Relaxed structures: F-43m GaSb(100) on F-43m YNiSb(100)

2 cells of GaSb(100) on 2 of YNiSb(100), with [001] along [001]; the film is strained by +3.3% and +3.3% in the plane and −3.0% along its normal. The learned potential PET-MAD placed the film on the substrate, for up to three pairs of terminations. DFT then relaxed up to 6 Å on each side of the interface, with the rest of the substrate held and the rest of the film rigid, and the same atoms of each slab alone.

The interface (16 Ga, 14 Ni, 30 Sb and 14 Y atoms), relaxed in r2SCAN+rVV10:
74
Lattice="4.4633 4.4633 0 -4.4633 4.4633 0 0 0 57.6" pbc="T T F"
Ni -2.23 4.466 6.751
Sb -2.235 2.242 7.887
Y 0.083 4.466 7.933
Y 4.376 4.467 7.933
Sb -2.234 6.688 7.885
Ni 0 2.235 9.503
Ni 0 6.698 9.503
Y -2.234 2.239 11.065
Sb 0.006 4.463 11.067
Sb 4.453 4.464 11.067
Y -2.232 6.688 11.064
Ni -2.232 4.463 12.632
Ni 2.232 4.463 12.632
Y 0 0 14.21
Sb -2.232 2.232 14.21
Sb 2.232 2.232 14.21
Y 0 4.463 14.21
Ni 0 2.232 15.788
Ni 0 6.695 15.788
Sb 0 0 17.366
Y -2.232 2.232 17.366
Y 2.232 2.232 17.366
Sb 0 4.463 17.366
Ni -2.232 4.463 18.944
Ni 2.232 4.463 18.944
Y 0 0 20.522
Sb -2.232 2.232 20.522
Sb 2.232 2.232 20.522
Y 0 4.463 20.522
Ni 0 2.232 22.1
Ni 0 6.695 22.1
Sb -0.001 0.004 23.665
Sb -0.001 4.457 23.665
Y -2.225 6.693 23.682
Y 2.224 6.693 23.682
Ni -2.232 4.461 25.251
Ni 2.231 4.461 25.252
Y -0.001 4.513 26.799
Y -0.001 8.87 26.798
Sb -2.156 2.229 26.865
Sb 2.153 2.229 26.866
Ni -0.001 2.228 28.293
Ga -0.002 6.691 28.826
Sb -0.002 0.241 29.932
Sb -0.001 4.215 29.932
Ga -2.233 4.459 31.411
Ga 2.23 4.458 31.413
Sb -2.225 6.689 32.893
Sb 2.221 6.691 32.893
Ga -0.002 2.226 34.372
Ga -0.001 6.69 34.372
Sb -0.002 4.458 35.854
Sb -0.002 8.921 35.854
Ga -2.233 4.458 37.335
Ga 2.23 4.458 37.335
Sb -2.233 6.69 38.817
Sb 2.23 6.69 38.817
Ga -0.002 2.226 40.298
Ga -0.001 6.69 40.298
Sb -0.002 4.458 41.78
Sb -0.002 8.921 41.78
Ga -2.233 4.458 43.262
Ga 2.23 4.458 43.262
Sb -2.233 6.69 44.743
Sb 2.23 6.69 44.743
Ga -0.002 2.226 46.225
Ga -0.001 6.69 46.225
Sb -4.46 4.463 47.696
Sb 0.005 4.454 47.695
Ga -2.227 4.456 49.224
Ga 2.235 4.459 49.224
Sb -1.948 6.689 50.791
Sb 1.959 6.689 50.792
Ga 0.005 2.226 50.854

The strained slab of F-43m GaSb(100) alone (16 Ga and 16 Sb atoms), relaxed in r2SCAN+rVV10:
32
Lattice="4.4633 4.4633 0 -4.4633 4.4633 0 0 0 34.56" pbc="T T F"
Ga -0.003 6.688 6.69
Sb -0.003 0.271 6.774
Sb -0.002 4.177 6.774
Ga -2.234 4.455 8.37
Ga 2.229 4.455 8.371
Sb -2.235 6.686 9.88
Sb 2.231 6.687 9.88
Ga -0.002 2.221 11.354
Ga -0.002 6.684 11.354
Sb -0.002 4.453 12.835
Sb -0.002 8.916 12.835
Ga -2.234 4.453 14.317
Ga 2.229 4.453 14.317
Sb -2.234 6.684 15.798
Sb 2.229 6.684 15.798
Ga -0.002 2.221 17.28
Ga -0.002 6.684 17.28
Sb -0.002 4.453 18.761
Sb -0.002 8.916 18.761
Ga -2.234 4.453 20.243
Ga 2.229 4.453 20.243
Sb -2.234 6.684 21.724
Sb 2.229 6.684 21.724
Ga -0.002 2.221 23.206
Ga -0.002 6.684 23.206
Sb 0.004 4.449 24.677
Sb 0.003 8.921 24.677
Ga -2.227 4.45 26.206
Ga 2.234 4.454 26.205
Ga 0.004 2.22 27.835
Sb -1.949 6.684 27.772
Sb 1.958 6.684 27.773

The interface (16 Ga, 14 Ni, 30 Sb and 14 Y atoms), relaxed in r2SCAN+rVV10:
74
Lattice="4.4633 4.4633 0 -4.4633 4.4633 0 0 0 60.48" pbc="T T F"
Ni -2.23 4.466 7.379
Sb -2.235 2.242 8.515
Sb -2.234 6.688 8.513
Y 0.083 4.466 8.561
Y 4.376 4.467 8.561
Ni 0 2.235 10.131
Ni 0 6.698 10.131
Y -2.234 2.239 11.693
Sb 0.006 4.463 11.695
Sb 4.453 4.464 11.696
Y -2.232 6.688 11.693
Ni -2.232 4.463 13.261
Ni 2.232 4.463 13.261
Y 0 0 14.839
Sb -2.232 2.232 14.839
Sb 2.232 2.232 14.839
Y 0 4.463 14.839
Ni 0 2.232 16.416
Ni 0 6.695 16.416
Sb 0 0 17.995
Y -2.232 2.232 17.995
Y 2.232 2.232 17.995
Sb 0 4.463 17.995
Ni -2.232 4.463 19.573
Ni 2.232 4.463 19.573
Y 0 0 21.151
Sb -2.232 2.232 21.151
Sb 2.232 2.232 21.151
Y 0 4.463 21.151
Ni 0 2.232 22.729
Ni 0 6.695 22.729
Sb -0.004 0.013 24.299
Sb -0.004 4.448 24.299
Y -2.218 6.694 24.308
Y 2.212 6.694 24.308
Ni -2.24 4.463 25.885
Ni 2.223 4.46 25.886
Y -0.01 4.521 27.437
Y -0.01 8.864 27.436
Sb -2.121 2.229 27.474
Sb 2.098 2.229 27.478
Ni -0.015 2.229 28.838
Sb -0.021 6.692 29.593
Ga -0.025 0.541 30.481
Ga -0.025 3.915 30.482
Sb -2.258 4.455 31.984
Sb 2.206 4.457 31.984
Ga -2.237 6.687 33.471
Ga 2.185 6.687 33.472
Sb -0.026 2.225 34.956
Sb -0.026 6.688 34.956
Ga -0.026 4.457 36.438
Ga 4.437 4.457 36.438
Sb -2.258 4.457 37.919
Sb 2.205 4.457 37.919
Ga 2.205 2.225 39.401
Ga 2.205 6.688 39.401
Sb -0.026 2.225 40.882
Sb -0.026 6.688 40.882
Ga -0.026 4.457 42.364
Ga 4.437 4.457 42.364
Sb -2.258 4.457 43.846
Sb 2.205 4.457 43.846
Ga 2.205 2.225 45.327
Ga 2.205 6.688 45.327
Sb -0.026 2.225 46.809
Sb -0.026 6.688 46.809
Ga -0.025 4.477 48.292
Ga -0.027 8.898 48.297
Sb -2.253 4.463 49.791
Sb 2.204 4.463 49.795
Ga -1.646 2.232 51.139
Ga 1.591 2.229 51.129
Sb -0.021 2.193 53.103

The strained slab of F-43m GaSb(100) alone (16 Ga and 16 Sb atoms), relaxed in r2SCAN+rVV10:
32
Lattice="4.4633 4.4633 0 -4.4633 4.4633 0 0 0 38.4" pbc="T T F"
Sb -0.128 6.685 6.979
Ga -0.027 5.066 8.929
Ga -0.027 8.304 8.928
Sb -2.261 4.447 10.287
Sb 2.203 4.461 10.287
Ga 2.183 2.222 11.788
Ga 2.204 6.686 11.797
Sb -0.038 2.22 13.272
Sb -0.038 6.683 13.272
Ga -0.038 4.452 14.754
Ga 4.426 4.452 14.754
Sb -2.269 4.452 16.235
Sb 2.194 4.452 16.235
Ga 2.194 2.22 17.717
Ga 2.194 6.683 17.717
Sb -0.038 2.22 19.198
Sb -0.038 6.683 19.198
Ga -0.038 4.452 20.68
Ga 4.426 4.452 20.68
Sb -2.269 4.452 22.162
Sb 2.194 4.452 22.162
Ga 2.194 2.22 23.643
Ga 2.194 6.683 23.643
Sb -0.038 2.22 25.125
Sb -0.038 6.683 25.125
Ga 4.425 4.429 26.613
Ga -0.036 4.473 26.608
Sb -2.264 4.458 28.107
Sb 2.193 4.458 28.111
Ga 1.58 2.224 29.445
Ga -1.657 2.227 29.455
Sb -0.032 2.188 31.419
